Relaxed structures: Cmcm YGe(001) on P4mm BaTiO3(110)

3 cells of YGe(001) on 3 of BaTiO3(110), with [1-10] along [1-10]; the film is strained by +4.3% and −4.7% in the plane and −0.4% along its normal. The learned potential PET-MAD placed the film on the substrate, for up to three pairs of terminations. DFT then relaxed up to 6 Å on each side of the interface, with the rest of the substrate held and the rest of the film rigid, and the same atoms of each slab alone.

The interface (21 Ba, 18 Ge, 63 O, 21 Ti and 18 Y atoms), relaxed in r2SCAN+rVV10:
141
Lattice="0 5.6231 0 -12.1137 0 0 0 0 44.8" pbc="T T F"
O -10.14 1.396 6.67
O -6.103 1.396 6.67
O -2.065 1.396 6.67
Ba -8.078 5.618 7.691
Ba -4.04 5.618 7.691
Ba -0.002 5.618 7.691
Ti -10.055 2.592 7.934
Ti -6.017 2.592 7.934
Ti -1.979 2.592 7.934
O -8.149 2.929 7.852
O -4.111 2.929 7.852
O -0.073 2.929 7.852
O -10.158 4.353 9.176
O -6.12 4.353 9.176
O -2.082 4.353 9.176
O -10.129 1.456 9.34
O -6.091 1.456 9.34
O -2.053 1.456 9.34
Ti -10.01 5.542 10.646
Ti -5.972 5.542 10.646
Ti -1.934 5.542 10.646
O -8.167 5.612 10.644
O -4.129 5.612 10.644
O -0.091 5.612 10.644
Ba -12.098 2.79 10.69
Ba -8.06 2.79 10.69
Ba -4.022 2.79 10.69
O -10.139 1.406 12.072
O -6.101 1.406 12.072
O -2.063 1.406 12.072
O -10.139 4.217 12.072
O -6.101 4.217 12.072
O -2.063 4.217 12.072
Ba -12.101 0 13.478
Ba -8.063 0 13.478
Ba -4.025 0 13.478
Ti -10.026 2.812 13.478
O -8.161 2.812 13.478
Ti -5.989 2.812 13.478
O -4.123 2.812 13.478
Ti -1.951 2.812 13.478
O -0.085 2.812 13.478
O -10.139 1.406 14.883
O -6.101 1.406 14.883
O -2.063 1.406 14.883
O -10.139 4.217 14.883
O -6.101 4.217 14.883
O -2.063 4.217 14.883
Ti -10.026 0 16.289
O -8.161 0 16.289
Ti -5.989 0 16.289
O -4.123 0 16.289
Ti -1.951 0 16.289
O -0.085 0 16.289
Ba -12.101 2.812 16.289
Ba -8.063 2.812 16.289
Ba -4.025 2.812 16.289
O -10.139 1.406 17.695
O -6.101 1.406 17.695
O -2.063 1.406 17.695
O -10.139 4.217 17.695
O -6.101 4.217 17.695
O -2.063 4.217 17.695
Ba -12.101 0 19.101
Ba -8.063 0 19.101
Ba -4.025 0 19.101
Ti -10.026 2.812 19.101
O -8.161 2.812 19.101
Ti -5.989 2.812 19.101
O -4.123 2.812 19.101
Ti -1.951 2.812 19.101
O -0.085 2.812 19.101
O -6.092 1.396 20.523
O -2.065 1.384 20.545
O -10.14 4.252 20.528
O -10.149 1.437 20.572
O -6.097 4.21 20.574
O -2.055 4.199 20.581
Ti -10.033 0.038 21.882
Ba -12.09 2.817 21.881
Ba -8.058 2.827 21.892
Ba -4.05 2.806 21.901
Ti -5.983 5.581 21.926
Ti -1.96 5.606 21.879
O -8.181 0.03 21.953
O -0.094 0.007 21.971
O -4.117 5.607 21.983
O -2.09 1.423 23.33
O -6.103 1.476 23.263
O -10.143 4.188 23.278
O -10.162 1.338 23.503
O -6.172 4.338 23.467
O -2.061 4.327 23.506
Ti -6.014 2.654 24.632
Ti -1.915 2.736 24.553
O -4.209 2.906 24.646
Ti -10.032 2.978 24.609
O -8.168 2.838 24.718
O -0.063 2.807 24.683
Ba -8.138 0.02 24.803
Ba -4.008 0.004 24.935
Ba -0.023 0.041 24.852
O -6.12 1.27 25.943
O -10.207 4.229 26.002
O -2.237 1.852 26.124
Y -6.352 1.045 28.033
Ge -9.261 1.678 28.132
Y -2.385 2.618 28.076
Y -10.396 4.462 28.088
Ge -5.254 3.86 28.197
Ge -1.185 5.394 28.166
Y -11.57 1.416 30.146
Ge -4.599 2.333 30.134
Ge -8.632 0.386 30.177
Y -7.526 3.372 30.208
Ge -0.548 4.069 30.185
Y -3.471 5.266 30.178
Ge -1.256 0.036 32.168
Y -6.392 0.792 32.169
Ge -9.346 1.905 32.158
Y -2.355 2.647 32.167
Ge -5.292 3.814 32.191
Y -10.433 4.511 32.179
Ge -8.61 0.305 34.126
Y -11.542 1.43 34.137
Ge -4.572 2.179 34.126
Y -7.504 3.305 34.137
Ge -0.534 4.053 34.126
Y -3.466 5.179 34.137
Y -6.379 0.751 36.126
Ge -9.304 1.868 36.139
Y -2.341 2.626 36.126
Ge -5.266 3.742 36.139
Y -10.417 4.5 36.126
Ge -1.228 5.617 36.139
Y -11.531 1.404 38.08
Y -7.493 3.278 38.08
Y -3.455 5.152 38.08
Ge -8.681 0.477 38.154
Ge -4.643 2.351 38.154
Ge -0.606 4.226 38.154

The strained slab of Cmcm YGe(001) alone (18 Ge and 18 Y atoms), relaxed in r2SCAN+rVV10:
36
Lattice="0 5.6231 0 -12.1137 0 0 0 0 23.04" pbc="T T F"
Ge -9.245 1.71 6.5
Ge -5.207 3.584 6.5
Ge -1.169 5.458 6.5
Y -6.39 0.793 6.606
Y -2.352 2.667 6.607
Y -10.427 4.541 6.607
Ge -8.635 0.362 8.535
Ge -4.597 2.236 8.535
Ge -0.559 4.11 8.535
Y -11.551 1.457 8.551
Y -7.513 3.332 8.552
Y -3.475 5.206 8.551
Ge -1.248 0.043 10.544
Y -6.389 0.771 10.528
Ge -9.324 1.918 10.544
Y -2.351 2.646 10.528
Ge -5.285 3.792 10.544
Y -10.427 4.52 10.528
Ge -8.613 0.315 12.483
Y -11.546 1.44 12.494
Ge -4.575 2.189 12.483
Y -7.508 3.315 12.494
Ge -0.538 4.063 12.483
Y -3.47 5.189 12.494
Ge -1.232 0.004 14.496
Y -6.382 0.761 14.482
Ge -9.308 1.878 14.496
Y -2.345 2.636 14.482
Ge -5.27 3.752 14.496
Y -10.42 4.51 14.482
Y -11.535 1.414 16.437
Y -7.497 3.288 16.437
Y -3.459 5.162 16.437
Ge -8.685 0.487 16.511
Ge -4.647 2.361 16.511
Ge -0.609 4.236 16.511
